Relaxed crystal structures

FeNbN2 (P63/mmc), relaxed in r2SCAN:
{"group": "P6_3/mmc", "cell": {"a": 2.977, "c": 10.622}, "sites": [["Fe", "2a", 0, 0, 0], ["Nb", "2b", 0, 0, 0.25], ["N", "4f", "1/3", "2/3", 0.1226]]}

FeReN2 (P63/mmc), relaxed in r2SCAN:
{"group": "P6_3/mmc", "cell": {"a": 2.828, "c": 11.115}, "sites": [["Fe", "2a", 0, 0, 0], ["Re", "2b", 0, 0, 0.25], ["N", "4f", "1/3", "2/3", 0.133]]}

FeMoN2 (Cm), relaxed in r2SCAN:
{"group": "Cm", "cell": {"a": 11.081, "b": 2.881, "c": 4.989, "beta": 101.21}, "sites": [["Fe", "2a", 0, 0, 0], ["Fe", "2a", 0.4953, 0, 0.5619], ["Mo", "2a", 0.2468, 0, 0.4379], ["Mo", "2a", 0.7483, 0, 0.9417], ["N", "2a", 0.13, 0, 0.7215], ["N", "2a", 0.3658, 0, 0.8243], ["N", "2a", 0.6278, 0, 0.2212], ["N", "2a", 0.8673, 0, 0.323]]}

CoFeMo2N4 (P21/m), relaxed in r2SCAN:
{"group": "P2_1/m", "cell": {"a": 4.971, "b": 2.872, "c": 10.826, "beta": 90.97}, "sites": [["Co", "2e", 0.2474, 0.25, 0.0005], ["Fe", "2e", 0.2215, 0.25, 0.501], ["Mo", "2e", 0.2461, 0.25, 0.753], ["Mo", "2e", 0.2554, 0.25, 0.2477], ["N", "2e", 0.583, 0.25, 0.1279], ["N", "2e", 0.5924, 0.25, 0.3683], ["N", "2e", 0.9081, 0.25, 0.6332], ["N", "2e", 0.9159, 0.25, 0.8716]]}

Fe3Mo5N8 (R3m), relaxed in r2SCAN:
{"group": "R3m", "cell": {"a": 5.736, "c": 16.518}, "sites": [["Mo", "3a", 0, 0, 0], ["Mo", "9b", 0.5017, 0.4983, 0.0059], ["Mo", "3a", 0, 0, 0.1694], ["Fe", "9b", 0.4853, 0.5147, 0.1711], ["N", "3a", 0, 0, 0.7521], ["N", "9b", 0.4965, 0.5035, 0.7499], ["N", "3a", 0, 0, 0.5949], ["N", "9b", 0.5028, 0.4972, 0.5914]]}

FeReN2 (P63/mmc), relaxed in r2SCAN:
{"group": "P6_3/mmc", "cell": {"a": 2.784, "c": 11.796}, "sites": [["Fe", "2a", 0, 0, 0], ["Re", "2d", "2/3", "1/3", 0.25], ["N", "4f", "1/3", "2/3", 0.1398]]}
